Relaxed structures: Fm-3m La(111) on R-3c Al2O3(0001)

7 cells of La(111) on 4 of Al2O3(0001), with [2-31] along [1-210]; the film is strained by −3.4% and −3.4% in the plane and +4.6% along its normal. The learned potential PET-MAD placed the film on the substrate, for up to three pairs of terminations. DFT then relaxed up to 6 Å on each side of the interface, with the rest of the substrate held and the rest of the film rigid, and the same atoms of each slab alone.

The interface (Al64La28O96), relaxed in r2SCAN+rVV10:
188
Lattice="9.4981 0 0 -4.7491 8.2256 0 0 0 40.32" pbc="T T F"
Al 0.001 2.742 6.653
Al 4.75 2.742 6.653
Al -2.374 6.855 6.653
Al 2.375 6.855 6.653
O 3.249 0.062 6.846
O 7.998 0.062 6.846
O 0.804 1.268 6.846
O 5.553 1.268 6.846
O 3.071 2.781 6.846
O 7.82 2.781 6.846
O 0.875 4.175 6.846
O 5.624 4.175 6.846
O -1.571 5.381 6.846
O 3.178 5.381 6.846
O 0.697 6.894 6.846
O 5.446 6.894 6.846
Al 2.375 1.37 7.729
Al 7.124 1.37 7.729
Al 0 5.483 7.729
Al 4.749 5.483 7.729
Al 0 0 7.992
Al 4.749 0 7.992
Al -2.374 4.112 7.992
Al 2.375 4.112 7.992
O 1.637 0.089 8.993
O 6.386 0.089 8.993
O 3.853 1.371 8.994
O 8.602 1.371 8.994
O 1.634 2.649 8.992
O 6.383 2.649 8.992
O -0.737 4.202 8.993
O 4.012 4.202 8.993
O 1.478 5.484 8.994
O 6.227 5.484 8.994
O -0.74 6.762 8.992
O 4.009 6.762 8.992
Al 0 2.741 9.867
Al 4.749 2.741 9.867
Al -2.375 6.854 9.867
Al 2.375 6.854 9.867
Al 2.374 1.371 10.324
Al 7.123 1.371 10.324
Al 0 5.484 10.324
Al 4.749 5.484 10.324
O 0.727 1.482 11.17
O 5.476 1.482 11.17
O -1.454 2.742 11.17
O 3.295 2.742 11.17
O 0.727 4.001 11.17
O 5.476 4.001 11.17
O -1.647 5.595 11.17
O 3.102 5.595 11.17
O -3.829 6.855 11.17
O 0.92 6.855 11.17
O -1.647 8.114 11.17
O 3.102 8.114 11.17
Al 0 0 12.008
Al 4.749 0 12.008
Al -2.375 4.113 12.008
Al 2.375 4.113 12.008
Al 0 2.742 12.491
Al 4.749 2.742 12.491
Al -2.375 6.855 12.491
Al 2.374 6.855 12.491
O 1.454 0 13.329
O 6.203 0 13.329
O -0.727 1.26 13.329
O 4.022 1.26 13.329
O 1.647 2.853 13.329
O 6.396 2.853 13.329
O -0.92 4.113 13.329
O 3.829 4.113 13.329
O -3.102 5.372 13.329
O 1.647 5.372 13.329
O -0.727 6.966 13.329
O 4.022 6.966 13.329
Al 2.374 1.371 14.167
Al 7.124 1.371 14.167
Al 0 5.484 14.167
Al 4.749 5.484 14.167
Al 0 0 14.649
Al 4.749 0 14.649
Al -2.375 4.113 14.649
Al 2.375 4.113 14.649
O 3.102 0.111 15.487
O 7.851 0.111 15.487
O 0.92 1.371 15.487
O 5.669 1.371 15.487
O 3.102 2.631 15.487
O 7.851 2.631 15.487
O 0.727 4.224 15.487
O 5.476 4.224 15.487
O -1.454 5.484 15.487
O 3.295 5.484 15.487
O 0.727 6.743 15.487
O 5.476 6.743 15.487
Al 0 2.742 16.326
Al 4.749 2.742 16.326
Al -2.375 6.855 16.326
Al 2.374 6.855 16.326
Al 2.374 1.371 16.808
Al 7.124 1.371 16.808
Al 0 5.484 16.808
Al 4.749 5.484 16.808
O -0.727 1.482 17.646
O 4.022 1.482 17.646
O 1.454 2.742 17.646
O 6.203 2.742 17.646
O -0.727 4.001 17.646
O 4.022 4.001 17.646
O -3.102 5.595 17.646
O 1.647 5.595 17.646
O -0.92 6.855 17.646
O 3.829 6.855 17.646
O -3.102 8.114 17.646
O 1.647 8.114 17.646
Al -2.372 4.118 18.484
Al 2.37 4.114 18.477
Al -4.748 8.224 18.47
Al 0.001 8.222 18.476
Al 0 2.743 18.969
Al 4.748 2.742 18.971
Al -2.372 6.853 18.969
Al 2.373 6.855 18.969
O 3.286 0.01 19.812
O 8.025 0.017 19.805
O 0.752 1.273 19.81
O 5.49 1.27 19.811
O 3.105 2.836 19.824
O 7.847 2.843 19.815
O 0.9 4.108 19.831
O 5.65 4.118 19.819
O -1.64 5.389 19.831
O 3.117 5.374 19.812
O 5.474 6.943 19.805
O 0.736 6.95 19.821
Al 2.393 1.369 20.772
Al 7.114 1.387 20.755
Al 0.001 5.484 20.799
Al 4.741 5.472 20.759
Al 0.003 0.002 21.04
Al 4.756 0.039 21.062
Al 2.402 4.09 21.063
Al 7.083 4.096 21.087
O 1.593 0.071 21.942
O 8.633 1.335 21.941
O 4.029 6.813 21.94
O 6.344 0.101 21.983
O 3.861 1.328 22.001
O 1.665 2.69 22.01
O 6.396 2.667 22.001
O 3.961 4.218 22.019
O -0.852 4.251 21.989
O 1.509 5.378 21.969
O 6.232 5.452 21.985
O -0.639 6.84 21.972
Al -0.031 2.798 22.495
Al -2.301 6.834 22.492
Al 2.35 6.818 22.498
Al 4.731 2.735 22.735
La 7.355 1.219 24.142
La 1.944 1.141 24.211
La 4.831 5.835 24.155
La 1.916 4.501 24.519
La -0.083 7.511 24.598
La -1.434 4.369 24.809
La 4.793 2.758 25.982
La 9.264 0.065 27.702
La 2.394 2.201 27.876
La 1.856 5.89 27.92
La -1.442 7.13 27.926
La -0.803 3.56 28.032
La 6.165 1.077 28.077
La 5.269 4.956 28.051
La 4.044 0.673 30.946
La 0.652 1.848 30.946
La 6.758 3.023 30.946
La 3.366 4.198 30.946
La -0.026 5.373 30.946
La -3.418 6.548 30.946
La 2.687 7.723 30.946
La 2.009 0.282 33.94
La 8.114 1.458 33.94
La 4.722 2.633 33.94
La 1.33 3.808 33.94
La -2.062 4.983 33.94
La 4.044 6.158 33.94
La 0.652 7.333 33.94

The strained slab of Fm-3m La(111) alone (La28), relaxed in r2SCAN+rVV10:
28
Lattice="9.4981 0 0 -4.7491 8.2256 0 0 0 23.04" pbc="T T F"
La 4.79 2.684 7.134
La 0.799 7.419 7.227
La 2.172 0.315 7.307
La 8.139 1.655 7.257
La 1.419 3.871 7.294
La -1.848 4.99 7.275
La 4.22 6.152 7.407
La 6.05 1.182 10.132
La -0.018 0.072 10.186
La 2.763 2.414 10.208
La 5.577 4.685 10.205
La -1.339 7.03 10.197
La -0.599 3.591 10.305
La 2.077 5.891 10.273
La 4.202 0.74 13.252
La 0.809 1.915 13.252
La 6.915 3.09 13.252
La 3.523 4.265 13.252
La 0.131 5.44 13.252
La -3.261 6.615 13.252
La 2.845 7.79 13.252
La 2.166 0.349 16.246
La 8.272 1.524 16.246
La 4.879 2.699 16.246
La 1.487 3.874 16.246
La -1.905 5.049 16.246
La 4.201 6.224 16.246
La 0.809 7.4 16.246
